Relaxed point defects in Sr3AlO4F (I4/mcm)

Each is one defect in a periodic cell, named by the atoms that it adds and removes. Nearby atoms may have rearranged, and its site needn't be the most stable one. Unless it was free, the lattice is the bulk crystal's, which may come from another functional.

N in place of one F atom (Al8F7NO32Sr24, charge -2), loosely relaxed in r2SCAN:
72
Lattice="-6.7538 -6.7538 0 6.7538 -6.7538 0 0 0 11.1585" pbc="T T T"
Sr -1.121 -11.343 0.025
Sr -2.267 -7.926 0.024
Sr 4.56 -7.885 0.016
O 6.716 -6.768 0.011
Sr -4.558 -5.694 0.026
Sr 1.119 -2.214 0.001
F -0.001 -6.786 0.105
O 2.46 -7.778 1.64
O 1.072 -11.017 1.696
O -0.977 -9.236 1.651
N -4.299 -7.84 1.693
O -2.4 -5.735 1.688
O 4.195 -5.696 1.674
O 0.966 -4.353 1.666
O -1.061 -2.533 1.698
Sr -6.609 -6.846 2.632
Sr -3.43 -10.071 2.725
Al 0.017 -10.134 2.805
Al -3.342 -6.78 2.797
Sr -0.027 -6.763 2.8
Al 3.345 -6.763 2.794
Sr -3.364 -3.425 2.757
Al -0.016 -3.426 2.806
O 0.909 -9.108 3.94
O 4.336 -7.692 3.934
O 2.308 -5.9 3.944
O -0.882 -11.13 3.952
O -2.278 -7.625 3.97
O -4.296 -5.81 3.976
O -0.914 -4.435 3.951
O 0.877 -2.451 3.991
F 3.378 -3.39 5.437
Sr 4.538 -5.634 5.548
F -3.38 -3.384 5.477
Sr 1.14 -11.303 5.586
Sr -1.126 -9.015 5.575
Sr -4.523 -7.909 5.577
Sr 2.242 -7.9 5.579
Sr -2.243 -5.643 5.584
Sr 1.128 -4.535 5.584
Sr -1.146 -2.243 5.582
F 0.009 -0.026 5.695
F 0.008 -6.776 5.78
O -1.017 -11.056 7.24
O 1.003 -9.236 7.207
O -2.465 -7.791 7.21
O 4.273 -7.78 7.235
O -4.273 -5.76 7.241
O 2.478 -5.747 7.203
O -1.022 -4.308 7.202
O 1.01 -2.507 7.245
Al 0.006 -10.136 8.357
Al -3.36 -6.785 8.356
Sr -0.021 -6.792 8.41
Al 3.359 -6.758 8.353
Sr -3.372 -3.403 8.373
Al -0.023 -3.423 8.356
Sr 3.38 -3.397 8.365
Sr -0.004 -0.013 8.554
O -4.348 -7.741 9.446
O 0.96 -11.105 9.477
O -0.904 -9.122 9.479
O 2.337 -7.673 9.474
O -2.343 -5.88 9.483
O 4.326 -5.816 9.483
O 0.875 -4.457 9.471
O -1 -2.464 9.468
F -3.378 -3.402 11.038
F 3.378 -3.43 10.962
Sr 1.14 -9.027 11.156
Sr 2.231 -5.632 11.155
Sr -1.141 -4.533 11.155

N in place of one F atom (Al8F7NO32Sr24), loosely relaxed in r2SCAN:
72
Lattice="-6.7538 -6.7538 0 6.7538 -6.7538 0 0 0 11.1585" pbc="T T T"
Sr -1.073 -11.29 0.05
Sr 4.588 -7.939 0.063
F -0.011 -6.786 0.121
O -6.02 -7.061 0.841
N -4.668 -7.569 1.51
O 1.094 -10.906 1.643
O -1.056 -9.244 1.646
O 2.447 -7.748 1.64
O 1.003 -4.352 1.648
O -2.463 -5.784 1.661
O 4.367 -5.825 1.67
O -1.15 -2.642 1.695
Al -3.547 -6.678 2.744
Al 0.005 -10.101 2.78
Sr 3.348 -10.129 2.778
Al 3.369 -6.777 2.792
Sr -0.064 -6.746 2.773
Al -0.022 -3.443 2.785
Sr 3.346 -3.434 2.788
Sr 6.692 -6.756 3.009
O -2.585 -7.766 3.793
O -0.914 -11.127 3.912
O 0.86 -9.057 3.931
O 4.338 -7.712 3.943
O 2.399 -5.807 3.911
O -0.886 -4.483 3.942
O 0.882 -2.436 3.937
O -4.389 -5.733 3.974
F 3.358 -10.125 5.478
Sr -1.171 -8.997 5.523
Sr -4.535 -7.907 5.548
F 3.357 -3.397 5.458
Sr 1.112 -11.235 5.612
Sr 2.234 -7.881 5.591
Sr -2.279 -5.638 5.56
Sr 4.492 -5.632 5.59
Sr 1.119 -4.538 5.589
Sr -1.143 -2.291 5.57
F -0.022 -6.773 5.72
F 6.736 -6.766 5.69
O -1.047 -11.018 7.206
O -2.468 -7.771 7.173
O 4.309 -7.795 7.23
O -4.306 -5.758 7.238
O -1.061 -4.287 7.227
O 0.999 -2.504 7.216
O 1.021 -9.234 7.265
O 2.533 -5.733 7.265
Sr -3.361 -10.112 8.293
Sr 3.383 -10.116 8.308
Al -3.366 -6.783 8.337
Sr 0.051 -0.054 8.332
Al -0.028 -10.15 8.365
Sr 0.004 -6.785 8.396
Al 3.44 -6.775 8.387
Al -0.014 -3.413 8.353
O -4.356 -7.749 9.429
O 0.836 -11.216 9.487
O -0.924 -9.123 9.492
O 2.381 -7.653 9.496
O -2.342 -5.889 9.471
O 4.522 -5.95 9.54
O 0.882 -4.472 9.46
O -0.863 -2.352 9.497
F 3.4 -10.092 10.915
F 3.424 -3.459 11.001
Sr 1.143 -8.993 11.136
Sr -2.28 -7.916 11.143
Sr 2.267 -5.676 11.147
Sr -4.442 -5.564 11.092
Sr 1.173 -2.407 11.059
Sr -1.146 -4.552 11.156

N in place of one F atom (Al8F7NO32Sr24, charge +2), loosely relaxed in r2SCAN:
72
Lattice="-6.7538 -6.7538 0 6.7538 -6.7538 0 0 0 11.1585" pbc="T T T"
F -0.041 -6.802 0.044
O -5.322 -7.32 1.418
O 0.904 -11.033 1.615
O 2.408 -7.784 1.623
O -2.602 -5.984 1.563
O 0.94 -4.415 1.571
O -1.115 -2.588 1.553
O -1.089 -9.194 1.651
O 4.35 -5.848 1.651
N -4.574 -8.207 2.233
Al 0.02 -3.364 2.625
Al -0.04 -10.074 2.767
Sr 3.284 -10.087 2.789
Sr 0.015 -6.785 2.753
Al 3.339 -6.821 2.769
Sr 3.491 -3.645 2.778
Al -3.38 -6.766 2.919
Sr -0.227 -13.265 2.961
O 1.232 -2.083 3.302
O -0.982 -11.059 3.914
O 0.918 -9.101 3.891
O 4.328 -7.731 3.908
O 2.383 -5.834 3.89
O -2.254 -7.53 4.014
O -4.342 -5.747 3.959
O -0.707 -4.151 4.007
F 3.321 -3.36 5.364
F 3.356 -10.117 5.461
Sr 1.117 -11.243 5.585
Sr -1.144 -8.978 5.594
Sr -4.495 -7.859 5.583
Sr 2.212 -7.898 5.607
F 6.735 -6.77 5.553
Sr -2.216 -5.561 5.601
Sr 4.472 -5.623 5.601
Sr 1.156 -4.572 5.644
Sr -1.183 -2.231 5.6
F 0.007 -6.743 5.828
O 0.988 -2.479 7.143
O -1.064 -11.051 7.207
O -2.558 -7.828 7.236
O 4.278 -7.779 7.213
O -4.335 -5.773 7.205
O 1.022 -9.288 7.253
O 2.546 -5.7 7.266
O -1.09 -4.219 7.25
Sr -3.372 -10.126 8.291
Sr 3.354 -10.146 8.285
Sr 6.729 -6.765 8.285
Al -0.018 -3.348 8.34
Al -0.041 -10.178 8.354
Al -3.439 -6.778 8.357
Sr -0.04 -6.776 8.425
Al 3.411 -6.773 8.378
O 0.86 -4.421 9.447
O 0.774 -11.256 9.503
O -0.933 -9.147 9.486
O 2.357 -7.672 9.478
O -4.471 -7.641 9.524
O 4.481 -5.96 9.542
O -2.398 -5.89 9.471
O -0.826 -2.269 9.495
F 3.337 -10.147 10.93
F 3.362 -3.435 10.972
Sr 1.133 -2.394 11.045
Sr -1.18 -11.236 11.119
Sr 1.105 -9.008 11.107
Sr 4.458 -7.961 11.133
Sr -2.278 -7.934 11.095
Sr 2.215 -5.677 11.093
Sr -4.528 -5.559 11.096
Sr -1.199 -4.587 11.121

N in place of one F atom (Al8F7NO32Sr24, charge +4), loosely relaxed in r2SCAN:
72
Lattice="-6.7538 -6.7538 0 6.7538 -6.7538 0 0 0 11.1585" pbc="T T T"
F -0.017 -6.771 0.029
F 3.334 -3.345 0.073
O -5.28 -7.471 1.488
O -2.579 -5.949 1.52
O -1.109 -2.53 1.518
O 0.811 -11.203 1.624
O -1.013 -9.175 1.647
O 2.389 -7.807 1.616
O 4.327 -5.869 1.648
O 1.009 -4.319 1.582
N -4.693 -7.921 2.513
Al -0.084 -3.425 2.562
Sr 0.108 -6.898 2.748
Al -0.028 -10.122 2.763
Sr 3.29 -10.006 2.814
Al 3.313 -6.844 2.759
Sr 3.549 -3.731 2.757
Sr 6.375 -6.47 2.94
Al -3.152 -6.61 2.986
O 1.376 -2.025 3.232
O -1.015 -11.07 3.908
O 0.969 -9.181 3.876
O 4.313 -7.754 3.888
O 2.368 -5.853 3.872
O -2.128 -7.499 4.013
O -4.296 -5.769 3.96
O -0.721 -4.089 4.01
F 3.298 -3.349 5.306
F 3.358 -10.148 5.488
F -0.01 -0.043 5.458
Sr 1.114 -11.261 5.593
Sr -1.138 -9.002 5.613
Sr 2.207 -7.918 5.627
Sr 4.447 -5.635 5.621
Sr 1.148 -4.595 5.641
Sr -1.213 -2.221 5.64
Sr -4.469 -7.847 5.666
Sr -2.188 -5.578 5.697
F 0.017 -6.769 5.827
O 0.978 -2.457 7.123
O -1.056 -11.092 7.199
O 1.003 -9.294 7.248
O 4.275 -7.744 7.219
O -4.359 -5.807 7.217
O -1.061 -4.244 7.244
O -2.573 -7.85 7.259
O 2.509 -5.7 7.257
Al -0.047 -10.197 8.345
Sr 3.334 -10.13 8.278
Sr 6.698 -6.731 8.255
Sr 3.398 -3.421 8.287
Al -0.011 -3.345 8.303
Al -3.455 -6.792 8.38
Sr -0.005 -6.805 8.398
Al 3.379 -6.756 8.373
O 0.912 -4.37 9.434
O 0.769 -11.264 9.501
O -0.963 -9.177 9.467
O 2.338 -7.675 9.468
O -2.403 -5.884 9.458
O 4.408 -5.901 9.542
O -0.865 -2.294 9.456
O -4.482 -7.624 9.584
F 3.324 -10.15 10.923
Sr 1.075 -2.435 10.918
Sr -1.216 -4.582 11.044
Sr -1.202 -11.218 11.1
Sr 1.093 -9.023 11.079
Sr 4.415 -7.955 11.079
Sr -2.224 -7.92 11.061
Sr 2.222 -5.662 11.09
Sr -4.527 -5.54 11.069

N in place of one F atom (Al8F7NO32Sr24, charge -1, atomic moments summing to 0.7 μB), loosely relaxed in r2SCAN:
72
Lattice="-6.7538 -6.7538 0 6.7538 -6.7538 0 0 0 11.1585" pbc="T T T"
Sr -1.12 -11.344 0.002
Sr 1.143 -9.022 0
Sr -2.24 -7.945 0
Sr 4.55 -7.895 0.001
O 6.722 -6.777 0.037
Sr -4.587 -5.668 0.003
F -0.006 -6.793 0.123
O -2.486 -5.832 1.625
O 0.977 -4.339 1.64
O 1.061 -11.027 1.698
O -1.002 -9.248 1.661
O 2.456 -7.783 1.651
O 4.227 -5.716 1.68
O -1.077 -2.55 1.665
N -4.301 -7.852 1.761
Sr 6.748 -6.756 2.648
Al 0.014 -10.135 2.803
Sr 0.006 -6.775 2.806
Al 3.352 -6.774 2.792
Sr 3.404 -3.455 2.756
Sr -3.384 -3.389 2.761
Al -0.006 -3.408 2.774
Al -3.325 -6.752 2.877
O -0.901 -11.143 3.933
O 0.91 -9.111 3.934
O 4.366 -7.684 3.921
O 2.335 -5.879 3.931
O -0.892 -4.405 3.937
O 0.94 -2.366 3.86
O -2.268 -7.619 3.991
O -4.303 -5.804 4.001
F 3.382 -3.393 5.424
F -3.372 -3.375 5.473
Sr 1.143 -11.292 5.601
Sr -1.121 -9.012 5.59
Sr -4.522 -7.907 5.595
Sr 2.246 -7.901 5.582
Sr -2.231 -5.625 5.599
Sr 4.536 -5.639 5.577
Sr 1.136 -4.527 5.571
Sr -1.131 -2.238 5.57
F 0.01 -0.019 5.715
F 0.016 -6.767 5.753
O 1.004 -9.228 7.214
O -2.47 -7.799 7.221
O 4.277 -7.779 7.234
O 2.469 -5.751 7.201
O -1.015 -4.306 7.2
O 1.016 -2.506 7.233
O -1.016 -11.05 7.251
O -4.277 -5.765 7.258
Al -0.017 -3.421 8.347
Al 0.008 -10.127 8.363
Al -3.363 -6.795 8.37
Sr -0.009 -6.782 8.399
Al 3.355 -6.76 8.351
Sr -3.372 -3.394 8.364
Sr 3.378 -3.411 8.363
Sr 6.737 -6.761 8.537
O 0.955 -11.101 9.486
O -0.899 -9.116 9.493
O -4.337 -7.742 9.496
O 2.339 -7.673 9.478
O -2.338 -5.893 9.488
O 4.322 -5.814 9.481
O 0.879 -4.445 9.477
O -0.988 -2.461 9.466
F -3.387 -3.412 11.034
F 3.371 -3.42 11
Sr 1.067 -2.245 11.112
Sr 2.226 -5.638 11.15
Sr -1.161 -4.558 11.156

N in place of one F atom (Al8F7NO32Sr24, charge +1, atomic moments summing to 0.7 μB), loosely relaxed in r2SCAN:
72
Lattice="-6.7538 -6.7538 0 6.7538 -6.7538 0 0 0 11.1585" pbc="T T T"
Sr 4.498 -7.954 0.006
F -0.025 -6.775 0.126
O -5.451 -7.28 1.31
O 0.981 -10.973 1.609
O 2.439 -7.77 1.629
O -2.555 -5.798 1.583
O 1.011 -4.319 1.63
O -1.124 -2.592 1.638
O -1.111 -9.238 1.652
N -4.294 -7.923 1.705
O 4.367 -5.846 1.651
Al -0.038 -10.101 2.77
Sr 3.329 -10.133 2.778
Sr 0.006 -6.751 2.788
Al 3.357 -6.795 2.778
Sr 3.374 -3.506 2.815
Al -0.023 -3.408 2.759
Al -3.345 -6.705 2.855
Sr 6.557 -6.659 3.047
O -0.945 -11.11 3.925
O 0.875 -9.087 3.907
O 4.322 -7.709 3.941
O -4.392 -5.817 3.939
O 2.383 -5.825 3.896
O -0.895 -4.453 3.908
O 0.892 -2.385 3.889
O -2.329 -7.615 3.952
F 3.358 -10.142 5.444
F 3.359 -3.374 5.431
Sr 1.125 -11.253 5.584
Sr -1.143 -8.988 5.582
Sr -4.534 -7.9 5.555
Sr 2.227 -7.903 5.591
Sr -2.243 -5.623 5.611
Sr 4.471 -5.619 5.603
Sr 1.124 -4.527 5.576
Sr -1.153 -2.278 5.553
F 6.719 -6.756 5.661
F 0.011 -6.759 5.803
O -1.063 -11.025 7.209
O 1.047 -9.293 7.248
O -2.536 -7.812 7.229
O 4.276 -7.8 7.212
O -4.321 -5.751 7.225
O -1.072 -4.238 7.222
O 1.018 -2.493 7.214
O 2.54 -5.704 7.256
Sr -3.379 -10.12 8.251
Sr 3.381 -10.123 8.264
Al -0.018 -3.383 8.345
Sr -0.009 -0.037 8.29
Al -0.024 -10.17 8.354
Al -3.416 -6.768 8.355
Sr -0.002 -6.768 8.409
Al 3.418 -6.773 8.373
O 0.774 -11.257 9.504
O -0.886 -9.112 9.481
O -4.442 -7.634 9.521
O 2.35 -7.639 9.489
O 4.517 -5.992 9.536
O -2.369 -5.874 9.469
O 0.839 -4.465 9.462
O -0.844 -2.314 9.501
F 3.355 -10.11 10.884
F 3.391 -3.459 10.865
Sr 1.156 -2.422 11.039
Sr -1.161 -11.248 11.149
Sr 1.112 -8.99 11.132
Sr -2.243 -7.923 11.087
Sr 2.23 -5.665 11.129
Sr -4.493 -5.525 11.066
Sr -1.168 -4.549 11.142

N in place of one F atom (Al8F7NO32Sr24, charge +3, atomic moments summing to 0.8 μB), loosely relaxed in r2SCAN:
72
Lattice="-6.7538 -6.7538 0 6.7538 -6.7538 0 0 0 11.1585" pbc="T T T"
F -0.026 -6.792 0.045
O -5.3 -7.468 1.471
O -2.598 -5.982 1.533
O -1.128 -2.569 1.528
O 0.854 -11.124 1.621
O 2.401 -7.794 1.618
O 4.346 -5.858 1.647
O 0.98 -4.353 1.562
O -1.058 -9.187 1.652
N -4.652 -8.096 2.439
Al -0.026 -3.381 2.589
Al -0.032 -10.096 2.765
Sr 3.294 -10.05 2.815
Sr 0.074 -6.838 2.755
Al 3.332 -6.831 2.762
Sr 3.534 -3.693 2.775
Sr 6.456 -6.478 2.949
Al -3.251 -6.672 2.969
O 1.252 -2.058 3.293
O -0.998 -11.06 3.914
O 0.947 -9.135 3.88
O 4.33 -7.735 3.895
O 2.377 -5.843 3.875
O -2.183 -7.516 4.017
O -4.286 -5.722 3.97
O -0.711 -4.117 4
F 3.312 -3.349 5.332
F 3.363 -10.115 5.486
F -0.009 -0.018 5.507
Sr 1.128 -11.245 5.584
Sr -1.138 -8.986 5.606
Sr 2.213 -7.903 5.619
Sr -4.478 -7.843 5.632
Sr -2.201 -5.564 5.642
Sr 4.462 -5.627 5.606
Sr 1.155 -4.58 5.632
Sr -1.192 -2.22 5.611
F 0.015 -6.752 5.828
O 0.984 -2.473 7.13
O -1.06 -11.069 7.204
O 1.013 -9.291 7.247
O 4.284 -7.753 7.213
O -4.344 -5.786 7.212
O -1.086 -4.228 7.238
O -2.57 -7.845 7.253
O 2.531 -5.696 7.256
Al -0.04 -10.187 8.35
Sr 3.345 -10.135 8.28
Sr 6.711 -6.74 8.27
Al -0.021 -3.354 8.311
Sr 3.395 -3.401 8.292
Al -3.447 -6.784 8.37
Sr -0.023 -6.792 8.413
Al 3.394 -6.763 8.372
O 0.872 -4.408 9.432
O 0.769 -11.264 9.503
O -0.944 -9.163 9.478
O 2.346 -7.672 9.471
O -2.397 -5.891 9.467
O 4.438 -5.924 9.539
O -0.855 -2.283 9.459
O -4.488 -7.623 9.552
F 3.324 -10.159 10.92
Sr 1.082 -2.43 10.935
Sr -1.193 -11.225 11.107
Sr 1.101 -9.021 11.091
Sr 4.431 -7.962 11.098
Sr -2.249 -7.928 11.072
Sr 2.216 -5.668 11.09
Sr -4.538 -5.564 11.091
Sr -1.21 -4.592 11.094
F 3.339 -3.383 11.106

One F vacancy (Al8F7O32Sr24, charge +1), loosely relaxed in r2SCAN:
71
Lattice="-6.7538 -6.7538 0 6.7538 -6.7538 0 0 0 11.1585" pbc="T T T"
Sr 1.13 -9.001 0.001
Sr -2.248 -7.878 -0.001
F 0.002 -6.753 0.012
Sr 2.249 -5.626 0.001
Sr -1.125 -4.506 0.002
O 0.843 -11.205 1.618
O -0.949 -9.156 1.647
O 2.401 -7.7 1.65
O -4.448 -7.599 1.62
O 4.45 -5.907 1.619
O -2.399 -5.806 1.649
O 0.953 -4.35 1.648
O -0.842 -2.301 1.621
Sr 0 -6.753 2.743
Al -0.02 -10.16 2.777
Al 3.407 -6.772 2.778
Al -3.404 -6.734 2.778
Al 0.023 -3.347 2.778
Sr 6.751 -6.753 2.899
Sr -3.375 -3.378 2.861
Sr 3.378 -3.379 2.869
O -1.009 -11.069 3.93
O 0.991 -9.221 3.897
O 4.318 -7.762 3.929
O -2.466 -7.746 3.898
O 2.468 -5.764 3.9
O -4.318 -5.746 3.928
O -0.989 -4.285 3.897
O 1.011 -2.434 3.93
Sr 1.127 -11.25 5.575
Sr -1.14 -8.989 5.582
Sr -4.494 -7.879 5.576
Sr 2.237 -7.893 5.581
F -6.752 -6.753 5.598
F 0.001 -6.753 5.591
Sr -2.236 -5.615 5.578
Sr 4.498 -5.629 5.576
Sr 1.14 -4.515 5.58
F -3.376 -3.376 5.562
F 3.378 -3.377 5.57
Sr -1.124 -2.257 5.575
O -1.012 -11.069 7.23
O 4.317 -7.767 7.227
O -4.313 -5.74 7.229
O 1.013 -2.438 7.229
O 0.999 -9.231 7.257
O -2.477 -7.751 7.261
O 2.478 -5.754 7.259
O -1 -4.276 7.257
Sr -3.378 -10.127 8.295
Sr 3.377 -10.129 8.29
Sr 0.002 -0.002 8.302
Al -0.019 -10.158 8.38
Sr 0.001 -6.757 8.404
Al 3.407 -6.775 8.377
Al -3.404 -6.731 8.381
Al 0.02 -3.35 8.378
O 0.845 -11.202 9.538
O -0.936 -9.143 9.51
O 2.393 -7.693 9.508
O -4.454 -7.592 9.537
O 4.45 -5.912 9.536
O -2.389 -5.811 9.509
O 0.939 -4.365 9.507
O -0.843 -2.306 9.538
F -3.375 -10.129 11.133
Sr -1.176 -11.216 11.152
Sr 4.463 -7.927 11.155
Sr -4.457 -5.578 11.154
F -3.375 -3.375 11.153
Sr 1.176 -2.293 11.152

One F vacancy (Al8F7O32Sr24, charge -1), loosely relaxed in r2SCAN:
71
Lattice="-6.7538 -6.7538 0 6.7538 -6.7538 0 0 0 11.1585" pbc="T T T"
Sr 1.149 -8.989 -0.001
F 0.001 -6.753 0.003
Sr -1.144 -4.515 0
O 1.036 -11.02 1.676
O -0.945 -9.156 1.667
O -4.265 -7.795 1.678
O 2.404 -7.699 1.669
O -2.403 -5.807 1.667
O 4.268 -5.714 1.679
O 0.949 -4.351 1.668
O -1.034 -2.484 1.677
Al 0.022 -10.11 2.798
Al -3.357 -6.775 2.797
Sr 0 -6.752 2.778
Sr 6.749 -6.755 2.762
Al 3.359 -6.732 2.798
Sr -3.376 -3.379 2.757
Al -0.019 -3.396 2.797
Sr 3.376 -3.379 2.758
O -0.938 -11.088 3.923
O 0.96 -9.147 3.948
O -2.391 -7.71 3.947
O 4.336 -7.693 3.923
O -4.338 -5.816 3.921
O 2.393 -5.798 3.949
O -0.956 -4.361 3.947
O 0.941 -2.418 3.924
Sr 1.145 -11.27 5.576
F -3.375 -10.13 5.573
Sr -1.126 -9.001 5.581
Sr -4.517 -7.898 5.578
Sr 2.248 -7.882 5.582
F -6.752 -6.753 5.592
F 0.001 -6.752 5.593
Sr -2.248 -5.627 5.579
Sr 4.519 -5.608 5.575
Sr 1.131 -4.505 5.58
F -3.375 -3.377 5.568
Sr -1.143 -2.234 5.574
O -0.941 -11.089 7.235
O 0.966 -9.158 7.21
O -2.402 -7.715 7.209
O 4.337 -7.697 7.233
O -4.333 -5.808 7.236
O 2.403 -5.79 7.208
O -0.964 -4.349 7.209
O 0.941 -2.42 7.235
Sr -0.001 -13.502 8.426
Sr -3.376 -10.126 8.396
Al 0.02 -10.113 8.361
Sr 3.376 -10.129 8.396
Al -3.357 -6.772 8.36
Sr 0.002 -6.759 8.375
Al 3.36 -6.734 8.358
Al -0.02 -3.395 8.362
O 1.031 -11.028 9.482
O -0.941 -9.151 9.489
O -4.27 -7.785 9.48
O 2.398 -7.694 9.487
O -2.396 -5.809 9.488
O 4.274 -5.72 9.476
O 0.943 -4.359 9.488
O -1.035 -2.484 9.481
F -3.375 -10.131 11.145
Sr -1.106 -11.318 11.156
Sr -2.237 -7.898 11.157
Sr 4.559 -7.856 11.157
Sr -4.555 -5.645 11.157
Sr 2.242 -5.61 11.157
F -3.375 -3.375 11.152
Sr 1.106 -2.194 11.155

One O vacancy (Al8F8O31Sr24, charge +2), loosely relaxed in r2SCAN:
71
Lattice="-6.7538 -6.7538 0 6.7538 -6.7538 0 0 0 11.1585" pbc="T T T"
F 3.361 -10.14 0.164
Sr 1.121 -9.012 0.169
F -0.01 -6.772 0.158
O 0.764 -11.299 1.607
O -1.17 -9.377 1.609
O -4.364 -7.734 1.642
O 2.623 -7.496 1.705
O -2.407 -5.79 1.708
O 0.989 -4.314 1.666
O -0.934 -2.385 1.669
O 4.733 -5.396 1.997
Al -0.675 -10.814 2.462
Sr -0.075 -6.514 2.727
Sr -3.146 -3.468 2.726
Al -3.397 -6.78 2.796
Al 0.034 -3.345 2.785
Sr 3.188 -3.207 2.833
Sr 0.163 -0.178 2.84
Al 3.58 -6.553 2.868
O -2.468 -7.76 3.927
O -4.368 -5.836 3.924
O -0.956 -4.331 3.868
O 0.973 -2.401 3.946
O 4.49 -7.578 3.974
O 2.556 -5.636 3.97
O -0.736 -10.865 4.181
F 3.294 -10.07 5.246
F 0.064 -6.839 5.241
Sr 1.178 -11.322 5.64
Sr -1.189 -8.953 5.639
Sr 2.337 -7.796 5.591
Sr -2.251 -5.634 5.57
Sr 1.137 -4.52 5.604
Sr -1.145 -2.24 5.608
F -3.391 -10.111 5.731
Sr -4.501 -7.88 5.655
F -6.729 -6.77 5.711
Sr 4.586 -5.55 5.662
O 0.979 -9.149 7.091
O 4.265 -7.774 7.239
O 2.349 -5.87 7.238
O -0.992 -4.37 7.174
O -2.366 -7.656 7.252
O -4.285 -5.754 7.253
O 0.93 -2.441 7.272
O -0.937 -11.083 7.36
Sr 0.016 -0.067 8.336
Sr 3.356 -10.149 8.429
Al 0.091 -10.044 8.352
Sr -0.017 -6.777 8.429
Al 3.3 -6.829 8.389
Al -3.344 -6.724 8.389
Al -0.063 -3.435 8.352
Sr 3.302 -3.364 8.352
O 1.075 -10.973 9.502
O -0.846 -9.064 9.498
O 2.352 -7.788 9.543
O -4.331 -7.718 9.47
O 4.247 -5.876 9.524
O 0.883 -4.409 9.49
O -1.041 -2.497 9.493
O -2.408 -5.783 9.551
Sr -1.135 -11.266 10.828
F -0.03 -0.031 10.95
F 3.343 -3.409 10.967
Sr 4.517 -7.922 11.128
Sr -4.542 -5.638 11.149
Sr 2.204 -5.614 11.118
Sr -1.139 -4.517 11.132
Sr 1.121 -2.256 11.077
Sr -2.26 -7.922 11.151

One O vacancy (Al8F8O31Sr24, charge +1, atomic moments summing to 0.3 μB), loosely relaxed in r2SCAN:
71
Lattice="-6.7538 -6.7538 0 6.7538 -6.7538 0 0 0 11.1585" pbc="T T T"
F 3.352 -10.134 0.211
Sr 1.127 -9.005 0.202
F -0.002 -6.779 0.201
O 0.718 -11.361 1.582
O -1.229 -9.416 1.579
O -4.36 -7.735 1.645
O 2.669 -7.455 1.609
O -2.411 -5.793 1.692
O 1.001 -4.298 1.664
O -0.918 -2.372 1.664
O 4.717 -5.418 1.971
Al -0.667 -10.798 2.477
Al -3.388 -6.768 2.789
Sr -0.004 -6.571 2.793
Al 3.57 -6.561 2.841
Sr -3.202 -3.402 2.796
Al 0.029 -3.347 2.786
Sr 3.198 -3.234 2.827
Sr 0.144 -0.179 2.834
O -2.463 -7.751 3.922
O -4.361 -5.829 3.921
O -0.952 -4.328 3.876
O 0.978 -2.402 3.946
O 4.459 -7.61 3.954
O 2.52 -5.669 3.952
O -0.86 -10.992 4.175
F 3.394 -10.108 5.432
F 0.025 -6.738 5.422
Sr 1.17 -11.263 5.568
Sr -1.13 -8.961 5.565
Sr -4.495 -7.873 5.646
Sr 2.298 -7.834 5.552
Sr -2.244 -5.625 5.575
Sr 1.143 -4.504 5.615
Sr -1.127 -2.234 5.613
F -3.381 -10.104 5.713
F -6.725 -6.759 5.7
Sr 4.551 -5.581 5.681
O 0.988 -9.139 7.133
O 4.287 -7.764 7.242
O -2.378 -7.677 7.239
O -4.305 -5.764 7.241
O 2.362 -5.85 7.243
O -0.981 -4.359 7.179
O 0.939 -2.432 7.285
O -0.937 -11.079 7.352
Sr -3.406 -10.098 8.337
Sr -6.719 -6.78 8.327
Sr 3.352 -10.141 8.377
Al 0.086 -10.046 8.358
Sr -0.01 -6.782 8.373
Al 3.304 -6.827 8.38
Al -3.343 -6.723 8.375
Al -0.059 -3.433 8.36
O 1.067 -10.98 9.505
O -0.855 -9.069 9.502
O 2.351 -7.785 9.534
O -4.322 -7.708 9.47
O 4.253 -5.871 9.511
O -2.402 -5.777 9.531
O 0.874 -4.415 9.496
O -1.046 -2.509 9.497
Sr -1.143 -11.273 10.856
F 3.336 -3.395 10.928
F -0.017 -0.039 10.916
Sr 4.527 -7.913 11.114
Sr -4.534 -5.633 11.15
Sr 2.217 -5.603 11.111
Sr 1.123 -2.253 11.074
Sr -2.255 -7.913 11.151
Sr -1.15 -4.525 11.153

One Al vacancy (Al7F8O32Sr24, charge -3), loosely relaxed in r2SCAN:
71
Lattice="-6.7538 -6.7538 0 6.7538 -6.7538 0 0 0 11.1585" pbc="T T T"
Sr -1.076 -11.206 0.028
Sr 1.079 -9.055 0.027
Sr 4.526 -7.901 0.047
Sr 2.231 -5.607 0.045
Sr -1.132 -4.511 0.063
Sr 1.135 -2.242 0.064
O 1.061 -11.187 1.439
O -1.056 -9.073 1.44
O -4.319 -7.699 1.6
O -2.431 -5.808 1.6
O 0.945 -4.316 1.604
O -0.94 -2.438 1.606
O 2.409 -7.722 1.679
O 4.346 -5.786 1.679
Al -3.376 -6.753 2.74
Sr 0.001 -12.957 2.788
Sr -2.839 -10.131 2.787
Sr 2.838 -10.13 2.787
Sr 0.001 -7.305 2.787
Al 3.377 -6.753 2.836
Al 0.002 -3.377 2.787
O -2.407 -7.722 3.896
O -4.344 -5.784 3.896
O 4.321 -7.699 3.975
O 2.436 -5.806 3.976
O -0.941 -4.316 3.97
O 0.947 -2.439 3.97
O -1.059 -11.187 4.135
O 1.061 -9.072 4.135
Sr 1.079 -11.207 5.549
Sr -1.077 -9.054 5.547
Sr -4.523 -7.901 5.529
Sr -2.228 -5.606 5.529
Sr 1.135 -4.511 5.513
Sr -1.132 -2.243 5.511
F -3.383 -10.118 5.707
Sr 2.279 -7.852 5.66
F -6.74 -6.76 5.702
F -0.01 -6.747 5.705
Sr 4.477 -5.655 5.66
F -3.368 -3.388 5.706
O -2.409 -7.719 7.193
O -4.342 -5.787 7.193
O -0.961 -4.339 7.235
O 0.961 -2.414 7.235
O -0.969 -11.102 7.274
O 0.971 -9.16 7.275
O 4.354 -7.728 7.309
O 2.404 -5.78 7.31
Al -3.375 -6.754 8.308
Al 0.001 -10.131 8.367
Al 3.379 -6.754 8.426
Sr 0.001 -6.738 8.366
Sr -3.359 -3.376 8.367
Al 0.001 -3.376 8.367
Sr 3.362 -3.377 8.368
Sr 0.001 -0.016 8.367
O -4.35 -7.729 9.424
O -2.4 -5.78 9.425
O 0.972 -11.101 9.46
O -0.971 -9.161 9.46
O 2.413 -7.721 9.541
O 4.344 -5.787 9.541
O 0.964 -4.337 9.498
O -0.962 -2.416 9.499
F 3.386 -10.119 11.029
F 6.744 -6.76 11.029
F 0.013 -6.747 11.027
F 3.371 -3.389 11.029
Sr -2.276 -7.853 11.074
Sr -4.475 -5.655 11.074
